Relaxed surfaces of BaNb3O6 (P6322)

Miller indices refer to the conventional cell with roughly a = 5.1 Å, c = 13.4 Å. A slab's termination, or an adsorbate's site, needn't be the most stable one. Unless it was free, the lattice is the bulk crystal's, which may come from another functional.

A (0001) slab (4 Ba, 12 Nb and 24 O atoms), relaxed in r2SCAN:
40
Lattice="5.1082 0 0 0 8.8477 0 0 0 29.0956" pbc="T T F"
Ba 2.579 7.372 8.243
O 4.237 1.436 10.002
O 1.704 2.94 9.995
O 4.25 4.462 10.003
O 1.71 5.925 9.964
O 4.274 7.365 9.967
O 1.723 8.831 9.963
Nb 0.819 1.486 11.187
Nb 3.407 2.972 11.177
Nb 0.854 4.401 11.192
Nb 3.405 5.883 11.254
Nb 0.865 7.389 11.257
Nb 3.432 8.842 11.252
O 1.71 2.937 12.442
O 1.707 0.027 12.465
O 4.248 1.489 12.459
O 4.271 4.418 12.465
O 1.693 5.885 12.47
O 4.267 7.365 12.49
Ba 2.536 1.476 14.535
Ba 0.018 5.9 14.56
O 0.862 1.461 16.626
O 3.396 2.942 16.606
O 0.847 4.451 16.631
O 3.414 5.913 16.636
O 3.392 8.842 16.631
O 0.844 7.36 16.653
Nb 4.258 1.459 17.841
Nb 1.689 2.965 17.839
Nb 4.23 4.418 17.844
Nb 1.735 5.91 17.908
Nb 4.255 7.396 17.919
Nb 1.7 8.825 17.904
O 3.412 0.038 19.093
O 0.844 1.502 19.131
O 3.389 2.941 19.128
O 0.831 4.407 19.132
O 3.426 5.86 19.094
O 0.85 7.363 19.101
Ba 5.084 2.949 20.853

A (11-20) slab (8 Ba, 24 Nb and 48 O atoms), relaxed in r2SCAN:
80
Lattice="8.8477 0 0 0 13.2956 0 0 0 26.8854" pbc="T T F"
Nb 1.484 6.609 8.091
Nb 4.424 6.648 8.097
Nb 7.364 6.686 8.091
O 2.958 5.407 8.749
O 5.927 5.384 8.732
O 8.812 5.384 8.741
O 0.036 7.912 8.741
O 2.921 7.911 8.732
O 5.89 7.889 8.749
Ba 7.357 3.227 9.905
Ba 1.491 10.069 9.905
O 8.815 1.242 10.532
Nb 0 6.648 10.544
Nb 2.959 6.648 10.541
Nb 5.889 6.647 10.541
O 0.033 12.054 10.532
O 2.954 1.233 10.584
O 5.93 1.234 10.562
O 2.918 12.062 10.562
O 5.893 12.063 10.584
Nb 1.459 0.033 11.232
Nb 4.424 0 11.199
Nb 7.389 13.263 11.232
O 1.473 5.402 11.358
O 4.427 5.401 11.368
O 7.373 5.397 11.363
O 1.475 7.898 11.363
O 4.421 7.895 11.368
O 7.374 7.893 11.358
Ba 2.959 3.3 12.151
Ba 5.888 9.996 12.151
O 1.487 1.239 12.97
O 4.418 1.227 12.963
O 7.367 1.237 12.963
O 1.481 12.059 12.963
O 4.43 12.069 12.963
O 7.361 12.057 12.97
Nb 1.467 6.64 13.063
Nb 4.424 6.648 13.084
Nb 7.38 6.656 13.063
Nb 0 0 13.802
Nb 5.891 0.008 13.822
Nb 2.956 13.287 13.822
O 2.943 5.411 13.922
O 5.911 5.409 13.916
O 8.842 5.421 13.922
O 0.006 7.875 13.922
O 2.937 7.887 13.916
O 5.904 7.885 13.922
Ba 7.383 3.348 14.735
Ba 1.465 9.948 14.735
O 0.003 1.247 15.518
O 5.897 1.245 15.527
O 2.949 1.25 15.523
O 5.899 12.045 15.523
O 8.845 12.048 15.518
O 2.95 12.05 15.527
Nb 0 6.648 15.686
Nb 5.883 6.615 15.653
Nb 2.965 6.681 15.653
Nb 1.465 0.001 16.344
Nb 4.424 0 16.342
Nb 7.382 -0.001 16.344
O 1.506 5.414 16.323
O 7.378 5.415 16.301
O 1.469 7.88 16.301
O 7.342 7.882 16.323
O 4.391 5.406 16.353
O 4.457 7.89 16.353
Ba 2.933 3.421 16.981
Ba 5.914 9.874 16.981
O 7.381 1.241 18.136
O 4.388 1.264 18.144
O 4.46 12.032 18.144
O 1.466 12.055 18.136
O 1.503 1.263 18.153
O 7.345 12.032 18.153
Nb 0 0 18.788
Nb 5.908 0.038 18.794
Nb 2.94 13.257 18.794

A (10-11) slab (6 Ba, 18 Nb and 36 O atoms), relaxed in r2SCAN with the first 22 atoms held:
60
Lattice="5.1082 0 0 2.5541 14.0123 0 0 0 28.4901" pbc="T T F"
O 5.951 10.042 12.098
O 1.702 5.621 12.195
Nb 4.239 11.219 12.494
O 4.256 2.805 12.792
O 5.951 12.396 12.889
Nb 0.843 3.975 13.208
O 3.406 9.572 13.51
O 4.249 5.16 13.58
Nb 6.82 10.758 13.878
O 1.711 2.335 14.204
Ba 2.554 7.134 14.243
O 3.413 11.93 14.29
Nb 3.423 3.514 14.592
O 5.967 9.111 14.895
Ba 5.108 13.907 14.942
O 1.711 4.694 14.981
Nb 4.266 10.283 15.306
O 4.249 1.869 15.605
O 5.96 11.469 15.675
Nb 0.843 3.054 15.977
O 3.397 8.645 16.295
O 4.256 4.224 16.392
O 3.34 11.21 8.057
Nb 7.05 12.379 8.364
O 1.743 4.04 8.749
O 3.262 13.682 8.757
Nb 3.137 5.199 9.087
O 5.918 10.918 9.249
O 1.834 6.536 9.487
Nb 4.25 12.084 9.731
O 4.279 3.731 9.943
O 5.932 13.29 9.889
Ba 5.253 8.518 10.167
Nb 5.955 4.872 10.452
O 4.295 6.085 10.607
Ba 5.079 1.284 10.731
O 3.408 10.452 10.715
Nb 6.794 11.661 11.132
O 1.682 3.234 11.415
O 3.394 12.871 11.453
Nb 3.407 4.423 11.835
Nb 6.8 9.85 16.651
O 1.682 1.392 17.023
O 3.427 11.043 17.081
Nb 3.396 2.606 17.359
O 1.673 3.819 17.76
O 5.93 8.182 17.779
Nb 4.276 9.392 18.068
Ba 4.955 5.757 18.327
O 5.965 10.558 18.536
O 4.28 0.986 18.59
Nb 0.837 2.199 18.755
Ba 2.756 12.599 18.941
O 3.271 7.686 19.008
O 4.265 3.354 19.224
Nb 1.924 8.973 19.359
O 1.827 0.545 19.748
O 3.293 10.213 19.809
Nb 3.134 1.885 20.115
O 1.746 3.058 20.447

A (11-23) slab (10 Ba, 30 Nb and 60 O atoms), relaxed in r2SCAN with the first 34 atoms held:
100
Lattice="8.8477 0 0 4.4239 15.3455 0 0 0 26.4358" pbc="T T F"
O 2.94 8.743 11.462
O 5.904 8.739 11.468
O 8.852 8.747 11.454
Ba 5.898 6.089 11.897
O 2.94 3.435 12.332
O 5.904 3.439 12.326
O 8.852 3.431 12.34
O 5.908 10.895 12.702
O 8.844 10.899 12.694
O 11.792 10.891 12.708
Nb 4.424 9.403 12.804
Nb 7.388 9.39 12.827
Nb 10.307 9.39 12.827
Ba 7.373 13.124 13.003
Nb 2.964 1.513 13.18
Nb 5.883 1.513 13.18
Nb 8.848 1.5 13.203
O 1.484 0.008 13.305
O 4.42 0.003 13.313
O 7.368 0.012 13.299
O 4.428 7.472 13.667
O 7.364 7.468 13.675
O 10.328 7.464 13.681
Ba 1.475 4.814 14.11
O 1.48 2.163 14.539
O 7.364 2.16 14.545
O 4.428 2.155 14.553
O 4.42 9.624 14.907
O 7.368 9.616 14.921
O 10.332 9.619 14.915
Nb 2.964 8.114 15.04
Nb 5.883 8.114 15.04
Nb 8.848 8.127 15.017
Ba 11.797 11.849 15.216
O 11.782 11.811 7.21
O 4.412 4.55 7.57
O 7.387 4.732 7.666
O 1.483 5.012 7.842
O 5.889 13.264 8.101
O 8.865 13.303 8.152
Nb 7.381 11.874 8.511
Nb 4.406 11.981 8.487
Nb 10.322 12.002 8.497
Ba 2.955 0.183 8.723
Nb 5.914 3.958 8.715
O 1.509 2.564 8.846
Nb 8.839 4.049 8.786
Nb 2.961 4.06 8.771
O 4.397 2.44 8.907
O 7.377 2.517 8.901
O 7.394 10.048 9.184
O 4.389 10.133 9.206
O 10.346 10.083 9.218
Ba 10.311 7.421 9.704
O 4.448 4.71 10.088
O 7.37 4.715 10.138
O 1.461 4.71 10.234
O 7.364 12.212 10.481
O 10.302 12.245 10.507
O 4.454 12.25 10.497
Nb 5.889 10.644 10.611
Nb 8.85 10.677 10.616
Nb 11.803 10.696 10.653
Ba 11.798 14.434 10.931
Nb 1.467 2.769 10.987
Nb 4.426 2.756 10.979
Nb 7.381 2.768 10.977
O 2.945 1.24 11.077
O 5.9 1.247 11.09
O 8.85 1.246 11.088
Nb 1.464 0.236 15.383
Nb 4.433 0.24 15.4
Nb 7.38 0.223 15.379
O 10.299 14.031 15.55
O 7.37 14.056 15.543
O 4.444 14.031 15.568
O 2.958 6.141 15.774
O 5.889 6.141 15.757
O 8.853 6.139 15.804
Ba 5.882 3.477 16.186
O 5.922 0.873 16.792
O 8.83 0.897 16.799
O 2.945 0.951 16.791
Nb 4.411 6.717 17.189
Nb 7.378 6.722 17.184
Nb 10.331 6.761 17.212
O 2.958 8.206 17.181
O 5.931 8.239 17.186
O 8.81 8.283 17.165
Ba 7.399 10.701 17.274
Nb 7.367 14.358 17.527
Nb 4.469 14.292 17.604
Nb 10.303 14.314 17.577
Ba 1.433 2.67 17.83
O 5.88 12.931 17.865
O 8.882 12.947 17.855
O 5.901 5.754 18.144
O 2.93 5.726 18.151
O 8.858 5.854 18.236
O 11.801 14.517 18.845

A (11-22) slab (10 Ba, 30 Nb and 60 O atoms), relaxed in r2SCAN with the first 40 atoms held:
100
Lattice="8.8477 0 0 0 14.2431 0 0 0 27.2911" pbc="T T F"
O 1.48 5.841 11.525
O 4.428 5.835 11.54
O 7.364 5.838 11.532
O 0.004 10.034 12.223
O 2.94 10.03 12.232
O 5.904 10.028 12.238
Nb 1.459 4.071 12.668
Nb 4.424 4.062 12.693
Nb 7.388 4.071 12.668
O 2.944 2.606 13.019
O 5.908 2.604 13.025
O 8.844 2.601 13.034
Ba 7.373 0.355 13.074
Ba 5.898 7.476 13.074
O 2.944 12.346 13.129
O 5.908 12.349 13.123
O 8.844 12.352 13.114
Nb 1.459 10.881 13.48
Nb 4.424 10.891 13.455
Nb 7.388 10.881 13.48
O 0.004 4.919 13.925
O 2.94 4.922 13.916
O 5.904 4.925 13.909
O 1.48 9.112 14.623
O 4.428 9.118 14.608
O 7.364 9.114 14.616
Nb 0 3.146 15.077
Nb 2.964 3.155 15.053
Nb 5.883 3.155 15.053
O 1.484 1.688 15.41
O 4.42 1.685 15.418
O 7.368 1.69 15.403
Ba 1.475 6.56 15.458
O 1.484 11.433 15.507
O 4.42 11.436 15.498
O 7.368 11.43 15.513
Ba 2.949 13.682 15.458
Nb 0 9.975 15.839
Nb 2.964 9.965 15.864
Nb 5.883 9.965 15.864
O 2.973 12.366 7.543
Nb 1.493 5.733 7.973
Nb 4.397 5.716 7.977
Nb 7.402 5.764 7.981
O 2.948 4.342 8.246
O 5.941 4.329 8.19
O 8.834 4.323 8.215
O 5.899 14.071 8.234
O 0.05 14.026 8.266
Ba 7.415 1.995 8.511
Ba 5.778 9.317 8.693
Nb 4.471 12.819 8.738
Nb 1.462 12.714 8.766
Nb 7.375 12.706 8.807
O 5.896 6.73 9.028
O 0.007 6.759 9.025
O 2.967 6.766 9.01
O 7.367 10.913 9.819
O 1.501 10.97 9.81
O 4.378 11.003 9.806
Nb 0.002 4.949 10.316
Nb 2.961 4.948 10.315
Nb 5.89 4.939 10.305
O 1.474 3.486 10.646
O 7.377 3.476 10.636
O 4.423 3.473 10.659
O 1.439 13.308 10.722
O 4.442 13.334 10.722
O 7.372 13.295 10.721
Ba 1.458 8.404 10.767
Ba 2.934 1.265 10.891
Nb 0.003 11.793 11.091
Nb 2.955 11.824 11.128
Nb 5.885 11.81 11.11
O 4.445 3.943 16.336
O 1.511 3.977 16.287
O 7.328 3.98 16.332
O 5.88 8.163 16.89
O 0.022 8.173 17.014
O 2.949 8.164 16.978
Nb 4.427 2.133 17.543
Nb 1.419 2.232 17.531
Nb 7.431 2.187 17.492
O 2.95 0.82 17.62
O 8.834 0.757 17.633
O 5.94 0.773 17.663
Ba 7.395 12.859 17.712
O 8.826 10.568 17.848
O 2.951 10.511 17.873
O 5.932 10.471 17.939
Ba 5.815 5.532 17.959
Nb 4.416 9.025 18.229
Nb 7.385 9.003 18.233
Nb 1.487 9.112 18.272
O 3 3.105 18.422
O 5.898 3.081 18.515
O 8.842 3.036 18.566
O 5.906 8.223 19.303
O 2.962 8.509 19.423
O 8.836 8.679 19.482

A (11-21) slab (10 Ba, 30 Nb and 60 O atoms), relaxed in r2SCAN with the first 33 atoms held:
100
Lattice="8.8477 0 0 4.4239 13.5387 0 0 0 28.1409" pbc="T T F"
O 4.42 13.154 12.097
O 7.368 13.151 12.113
O 10.332 13.152 12.106
Nb 5.883 11.77 12.716
Nb 8.848 11.775 12.69
Nb 11.812 11.77 12.716
Ba 10.322 8.347 12.917
Nb 2.964 4.924 13.117
Nb 5.883 4.924 13.117
Nb 8.848 4.919 13.143
O 1.484 3.542 13.727
O 4.42 3.541 13.736
O 7.368 3.544 13.72
O 8.852 10.233 14.137
O 11.788 10.231 14.146
Ba 2.949 1.337 14.171
O 4.428 5.98 14.204
O 7.364 5.981 14.195
O 10.328 5.983 14.188
O 5.904 10.23 14.153
O 5.908 12.67 14.615
O 8.844 12.672 14.606
O 11.792 12.669 14.622
Nb 4.424 11.293 15.199
Nb 7.388 11.288 15.224
Nb 10.307 11.288 15.224
Ba 5.898 7.865 15.425
Nb 1.459 4.442 15.625
Nb 7.388 4.442 15.625
Nb 4.424 4.437 15.651
O 2.944 3.062 16.228
O 5.908 3.06 16.235
O 8.844 3.059 16.244
Nb 5.911 5.745 8.188
Nb 8.812 5.738 8.198
Nb 2.977 5.779 8.193
Ba 10.332 9.467 8.382
O 1.506 4.425 8.636
O 4.404 4.413 8.671
O 7.372 4.433 8.696
O 4.426 6.937 9.034
O 7.379 6.936 9.028
O 10.317 6.917 9.034
O 8.875 11.171 9.24
O 5.894 11.172 9.286
O 11.763 11.179 9.265
Ba 2.936 2.133 9.422
O 1.503 0.071 9.743
O 4.39 0.079 9.711
O 7.377 0.063 9.762
Nb 4.438 12.283 10.146
Nb 7.376 12.24 10.181
Nb 10.304 12.324 10.188
Ba 5.893 8.882 10.463
Nb 4.426 5.381 10.637
Nb 7.382 5.383 10.637
Nb 10.312 5.376 10.628
O 2.948 4.003 11.218
O 5.896 4.012 11.22
O 8.854 4.006 11.231
O 4.423 10.733 11.612
O 7.365 10.713 11.63
O 10.329 10.724 11.609
Ba 7.383 1.798 11.676
O 2.942 6.47 11.654
O 5.897 6.466 11.658
O 8.857 6.471 11.67
Ba 7.336 0.879 16.68
O 8.86 5.439 16.742
O 2.921 5.474 16.729
O 5.935 5.467 16.693
O 7.392 9.747 16.687
O 10.291 9.737 16.7
O 4.427 9.751 16.659
O 4.419 12.2 17.113
O 7.401 12.207 17.147
O 10.294 12.195 17.142
Nb 5.881 10.835 17.702
Nb 8.849 10.826 17.689
Nb 11.808 10.822 17.7
Ba 10.29 7.278 18.036
Nb 2.995 3.92 18.183
Nb 8.86 3.883 18.247
Nb 5.844 3.979 18.23
O 1.516 2.541 18.622
O 4.412 2.53 18.587
O 7.37 2.598 18.568
O 7.421 4.988 18.949
Ba 2.955 0.515 19.03
O 4.418 4.937 19.108
O 10.323 4.963 19.065
O 5.881 9.287 19.188
O 11.777 9.286 19.251
O 8.916 9.262 19.457
O 11.813 11.776 19.631
O 5.911 11.757 19.685
O 8.776 11.713 19.883
Nb 7.286 10.324 20.095
Nb 4.422 10.4 20.13
Nb 10.404 10.489 20.126

A (10-10) slab (6 Ba, 18 Nb and 36 O atoms), relaxed in r2SCAN:
60
Lattice="5.1082 0 0 0 13.2956 0 0 0 29.0798" pbc="T T F"
O 4.291 5.397 8.143
Nb 0.508 6.774 8.165
O 4.208 7.966 8.213
O 3.363 1.304 9.378
O 1.616 5.434 9.358
O 1.636 7.894 9.438
O 3.361 11.972 9.425
Nb 2.007 13.28 9.427
Nb 3.297 6.64 9.548
Ba 4.94 3.372 9.664
O 0.898 1.217 10.673
O 0.916 12.058 10.684
Nb 4.34 13.276 10.815
O 4.15 5.377 10.974
Nb 0.764 6.64 11.019
O 4.151 7.88 10.981
Ba 2.534 9.941 10.954
O 3.498 1.27 12.232
O 3.498 12.038 12.244
Nb 1.778 0.002 12.282
O 1.594 5.357 12.416
O 1.591 7.904 12.431
Nb 3.302 6.633 12.457
Nb 4.353 -0.001 13.71
O 0.95 1.251 13.705
O 0.951 12.012 13.69
Ba 2.542 3.325 13.902
O 4.158 5.371 13.911
Nb 0.745 6.626 13.903
O 4.155 7.904 13.897
O 3.508 1.256 15.183
Ba 0.012 9.973 15.178
O 3.504 12.019 15.169
Nb 1.809 13.273 15.176
O 1.603 5.364 15.39
Nb 3.309 6.647 15.37
O 1.604 7.899 15.375
O 0.963 1.257 16.649
Nb 4.361 13.281 16.623
O 0.96 12.005 16.663
O 4.165 5.39 16.836
Nb 0.776 6.65 16.798
O 4.165 7.918 16.847
O 3.511 1.233 18.098
Ba 0.02 3.293 18.126
O 3.512 12.025 18.106
Nb 1.79 13.288 18.061
Nb 3.322 6.629 18.265
O 1.638 5.41 18.396
O 1.656 7.865 18.407
Ba 2.722 10.019 19.416
Nb 4.365 13.288 19.532
O 0.918 1.246 19.642
O 4.301 5.324 19.655
Nb 0.547 6.632 19.653
O 4.299 7.952 19.702
O 0.938 12.082 19.721
Nb 2.046 0.126 20.915
O 3.454 1.318 20.867
O 3.371 12.045 20.937

A (11-22) slab (10 Ba, 30 Nb and 60 O atoms), relaxed in r2SCAN:
100
Lattice="8.8477 0 0 0 14.2431 0 0 0 27.0381" pbc="T T F"
O 1.47 10.897 8.106
O 4.417 10.906 8.072
O 7.437 10.806 8.27
Nb 2.978 4.85 8.373
Nb 5.913 4.814 8.36
Nb 8.814 4.8 8.369
O 1.512 3.438 8.575
O 4.408 3.423 8.611
O 7.37 3.432 8.644
Ba 1.374 8.552 8.841
Ba 2.963 1.053 8.928
O 1.513 13.223 8.944
O 7.369 13.135 8.955
O 4.418 13.21 8.983
Nb 5.835 11.704 9.084
Nb 0.022 11.845 9.109
Nb 2.993 11.79 9.164
O 1.469 5.838 9.352
O 4.435 5.842 9.401
O 7.377 5.844 9.39
O 2.913 9.997 10.328
O 0.014 10.032 10.351
O 5.939 9.994 10.362
Nb 1.47 4.045 10.699
Nb 4.424 4.045 10.713
Nb 7.381 4.049 10.709
O 0.003 2.591 11.048
O 2.95 2.59 11.044
Ba 7.325 0.324 11.069
O 5.894 2.601 11.053
Ba 5.867 7.504 11.131
O 2.939 12.314 11.218
O 5.955 12.278 11.174
O 8.803 12.31 11.16
Nb 7.375 10.829 11.643
Nb 1.467 10.857 11.624
Nb 4.424 10.854 11.559
O 0.018 4.949 11.904
O 2.939 4.947 11.901
O 5.895 4.949 11.896
O 1.479 9.082 12.723
O 4.422 9.063 12.701
O 7.369 9.059 12.722
Nb 0.005 3.17 13.075
Nb 2.965 3.17 13.082
Nb 5.883 3.18 13.081
O 1.486 1.688 13.422
O 4.425 1.691 13.442
O 7.366 1.711 13.423
Ba 1.485 6.56 13.519
Ba 2.986 13.682 13.519
O 1.486 11.432 13.616
O 4.425 11.43 13.596
O 7.366 11.41 13.616
Nb 5.883 9.94 13.957
Nb 0.005 9.951 13.963
Nb 2.965 9.951 13.956
O 1.479 4.039 14.315
O 4.422 4.058 14.337
O 7.369 4.061 14.316
O 0.018 8.172 15.134
O 2.939 8.174 15.137
O 5.895 8.172 15.142
Nb 1.467 2.263 15.414
Nb 7.375 2.291 15.395
Nb 4.424 2.266 15.479
O 2.939 0.806 15.82
O 5.955 0.842 15.864
O 8.803 0.81 15.878
Ba 5.867 5.617 15.907
O 0.003 10.529 15.991
O 2.95 10.531 15.995
O 5.894 10.519 15.985
Ba 7.325 12.797 15.969
Nb 1.47 9.076 16.339
Nb 4.424 9.075 16.325
Nb 7.381 9.071 16.329
O 0.014 3.089 16.687
O 2.913 3.124 16.71
O 5.939 3.126 16.676
O 4.435 7.279 17.637
O 7.377 7.276 17.648
O 1.469 7.283 17.686
Nb 0.022 1.275 17.929
Nb 2.993 1.331 17.874
Nb 5.835 1.416 17.954
Ba 2.963 12.067 18.11
O 1.513 14.141 18.094
O 4.418 14.154 18.055
O 7.369 14.229 18.083
Ba 1.374 4.568 18.197
O 4.408 9.697 18.427
O 7.37 9.688 18.394
O 1.512 9.682 18.463
Nb 2.978 8.271 18.665
Nb 5.913 8.306 18.678
Nb 8.814 8.321 18.669
O 7.437 2.314 18.768
O 1.47 2.223 18.932
O 4.417 2.214 18.966

A (20-21) slab (10 Ba, 30 Nb and 60 O atoms), relaxed in r2SCAN with the first 37 atoms held:
100
Lattice="5.1082 0 0 2.5541 26.9567 0 0 0 26.7404" pbc="T T F"
Nb 4.239 25.505 11.373
O 1.695 17.479 11.538
Ba 2.554 8.626 11.554
O 5.951 26.729 11.58
Nb 3.397 18.707 11.721
O 5.967 10.681 11.891
O 6.81 19.928 11.949
Nb 4.266 11.903 12.115
O 1.711 3.88 12.264
O 5.96 13.132 12.295
Nb 3.423 5.106 12.464
O 3.406 24.036 12.633
O 1.711 6.331 12.663
Nb 6.82 25.265 12.812
O 4.256 17.24 12.978
O 3.413 26.487 13.036
Nb 5.951 18.46 13.206
O 3.397 10.439 13.347
Ba 2.554 1.585 13.373
O 4.249 19.689 13.39
Nb 1.685 11.663 13.555
O 4.249 3.638 13.72
Ba 2.554 21.742 13.736
O 3.397 12.888 13.762
Nb 0.843 4.866 13.903
O 4.256 6.087 14.131
O 5.967 23.797 14.073
Nb 4.266 25.018 14.297
O 1.711 16.995 14.446
O 5.96 26.247 14.476
Nb 3.423 18.221 14.646
O 5.96 10.195 14.815
O 6.819 19.447 14.845
Nb 4.266 11.424 14.994
O 1.702 3.398 15.16
O 5.967 12.645 15.218
Nb 3.397 4.619 15.388
O 4.396 4.577 8.015
Nb 0.616 5.931 8.264
O 5.833 24.682 8.317
O 4.311 7.095 8.496
Nb 4.467 25.975 8.591
O 3.246 0.36 8.749
O 1.747 17.845 8.761
Nb 3.137 19.049 8.927
Ba 4.987 2.303 9.147
O 6.946 20.436 9.11
O 1.717 4.409 9.237
O 5.934 11.026 9.16
Nb 4.52 12.205 9.293
O 5.84 13.564 9.488
Ba 5.27 22.462 9.54
Nb 3.401 5.58 9.601
O 3.404 24.519 9.647
O 1.735 6.827 9.718
Nb 6.828 25.743 9.926
O 4.271 17.716 10.019
O 0.822 0.026 10.073
Nb 5.945 18.93 10.314
O 4.279 20.151 10.344
O 3.394 10.906 10.4
Nb 1.727 12.134 10.679
O 3.413 13.342 10.696
O 4.263 4.096 10.803
Nb 0.871 5.337 11.052
O 4.257 6.579 11.223
Ba 5.103 15.445 11.174
O 5.978 24.257 11.155
O 3.436 23.53 15.537
O 1.68 5.868 15.57
Ba 2.524 14.712 15.56
Nb 6.817 24.787 15.695
Ba 5.087 7.886 15.921
O 3.443 26.03 15.945
O 4.264 16.777 15.987
Nb 5.948 18.007 16.093
O 4.292 19.249 16.309
O 3.41 9.986 16.409
Nb 1.726 11.196 16.433
O 3.392 12.424 16.71
O 4.282 3.18 16.783
Nb 0.84 4.405 16.79
O 5.959 23.299 16.995
O 4.27 5.614 17.098
Nb 4.303 24.542 17.175
O 1.829 16.526 17.307
Nb 3.181 17.84 17.438
O 5.99 25.764 17.435
Ba 0.177 0.863 17.564
O 5.84 9.761 17.62
O 1.868 19.183 17.702
Nb 4.517 11.115 17.815
Ba 5.097 21.081 17.868
O 1.838 2.905 17.999
O 5.924 12.305 17.952
Nb 3.142 4.285 18.19
O 1.747 5.484 18.348
O 3.271 22.954 18.35
Nb 7.055 24.308 18.495
O 3.301 25.606 18.788

A (10-10) slab (6 Ba, 18 Nb and 36 O atoms), relaxed in r2SCAN with the first 20 atoms held:
60
Lattice="5.1082 0 0 0 13.2956 0 0 0 27.6163" pbc="T T F"
Nb 1.685 0 12.328
O 3.397 1.242 12.332
O 1.711 5.406 12.332
Nb 3.423 6.648 12.328
O 1.711 7.89 12.324
O 3.397 12.054 12.324
Nb 4.266 0 13.787
O 0.859 1.242 13.808
Ba 2.554 3.324 13.803
O 4.249 5.406 13.808
Nb 0.843 6.648 13.787
O 4.256 7.89 13.812
O 0.852 12.054 13.812
Nb 1.712 0 15.292
O 3.406 1.242 15.268
O 1.702 5.406 15.268
Nb 3.397 6.648 15.292
O 1.695 7.89 15.272
Ba 0 9.972 15.277
O 3.413 12.054 15.272
O 0.705 1.215 8.019
O 4.403 5.432 8.019
Nb 0.609 6.809 8.043
Nb 4.499 13.134 8.043
O 4.31 7.993 8.11
O 0.798 11.951 8.11
O 3.375 1.188 9.208
O 1.733 5.46 9.208
O 1.754 7.905 9.31
O 3.354 12.038 9.31
Ba 0 3.324 9.429
Nb 3.414 6.652 9.438
Nb 1.694 13.291 9.438
O 0.836 1.257 10.841
O 4.272 5.391 10.841
Ba 2.554 9.972 10.848
Nb 4.232 0 10.906
Nb 0.876 6.648 10.906
O 4.264 7.902 10.862
O 0.844 12.042 10.862
Nb 0.853 6.656 16.705
Nb 4.256 13.288 16.705
O 0.878 1.25 16.767
O 4.231 5.398 16.767
O 4.235 7.92 16.757
O 0.874 12.023 16.757
Ba 0 3.324 18.112
Nb 3.382 6.664 18.191
Nb 1.727 13.28 18.191
O 3.416 1.207 18.313
O 1.692 5.441 18.313
O 1.723 7.915 18.263
O 3.386 12.029 18.263
Ba 2.554 9.972 19.474
O 0.747 1.267 19.623
O 4.362 5.381 19.623
Nb 0.604 6.691 19.565
O 4.39 8.05 19.611
O 0.719 11.894 19.611
Nb 4.504 13.252 19.565

A (20-21) slab (10 Ba, 30 Nb and 60 O atoms), relaxed in r2SCAN with the first 42 atoms held:
100
Lattice="5.1082 0 0 2.5541 26.9567 0 0 0 28.2083" pbc="T T F"
O 1.702 17.966 11.895
O 3.413 0.256 11.953
Nb 3.397 19.187 12.123
Ba 5.108 2.311 12.29
O 5.951 11.165 12.264
O 6.803 20.415 12.307
Nb 4.239 12.389 12.472
O 1.695 4.364 12.637
O 5.951 13.614 12.68
Ba 5.108 22.468 12.654
Nb 3.397 5.592 12.82
O 1.702 6.813 13.048
O 3.413 24.523 12.99
Nb 6.82 25.744 13.214
O 0.852 0.016 13.394
O 4.265 17.721 13.363
Nb 5.977 18.947 13.563
O 3.406 10.921 13.732
O 4.265 20.173 13.762
Nb 1.712 12.15 13.911
O 4.256 4.124 14.077
O 3.413 13.371 14.135
Nb 0.843 5.345 14.305
O 5.951 24.28 14.446
O 4.249 6.573 14.489
Ba 5.108 15.426 14.472
Nb 4.239 25.505 14.654
Ba 2.554 8.626 14.835
O 1.695 17.479 14.819
O 5.951 26.729 14.861
Nb 3.397 18.707 15.002
O 5.967 10.681 15.172
O 6.81 19.928 15.23
Nb 4.266 11.903 15.396
O 1.711 3.88 15.545
O 5.96 13.132 15.576
Nb 3.423 5.106 15.745
O 1.711 6.331 15.944
O 3.406 24.036 15.914
Nb 6.82 25.265 16.093
O 4.256 17.24 16.259
O 3.413 26.487 16.317
O 3.338 11.77 8.062
Nb 1.937 12.967 8.227
O 3.265 14.322 8.429
O 5.929 11.627 9.312
Nb 4.261 12.848 9.603
O 5.942 14.08 9.635
O 1.743 4.746 9.862
Nb 3.137 5.942 10.018
O 1.832 7.323 10.215
O 3.334 24.911 10.237
Ba 2.654 16.105 10.25
Nb 7.049 26.103 10.419
O 4.416 18.052 10.502
O 0.727 0.489 10.602
Ba 5.25 9.383 10.572
O 3.415 11.373 10.818
Nb 5.746 19.374 10.79
O 4.381 20.681 10.93
O 4.273 4.613 11.1
Nb 1.688 12.625 11.057
O 3.404 13.877 11.215
Nb 0.84 5.823 11.421
O 4.287 7.048 11.413
O 5.94 24.766 11.513
Nb 4.281 25.99 11.778
Nb 5.955 18.481 16.441
Ba 2.594 1.611 16.626
O 4.232 19.734 16.639
O 3.429 10.421 16.651
Nb 1.703 11.681 16.794
Ba 2.434 21.738 16.925
O 4.263 3.641 16.992
O 3.436 12.927 17.035
Nb 0.874 4.88 17.158
O 5.806 23.69 17.258
O 4.264 6.122 17.399
Nb 4.465 25.024 17.416
O 5.837 26.301 17.695
O 1.73 17.057 17.853
Nb 3.393 18.282 17.878
O 6.824 19.5 18.144
O 5.949 10.217 18.153
Nb 4.291 11.455 18.27
O 1.74 3.397 18.5
O 5.979 12.678 18.541
Nb 3.404 4.645 18.611
Ba 2.741 14.749 18.63
O 1.721 5.823 18.961
Ba 4.977 7.932 19.034
O 4.393 16.787 19.097
Nb 5.697 18.171 19.254
O 4.313 19.386 19.418
O 3.275 9.902 19.468
Nb 1.937 11.239 19.606
O 4.324 3.138 19.727
Nb 0.624 4.312 19.949
O 3.302 12.534 19.865
O 4.399 5.664 20.188
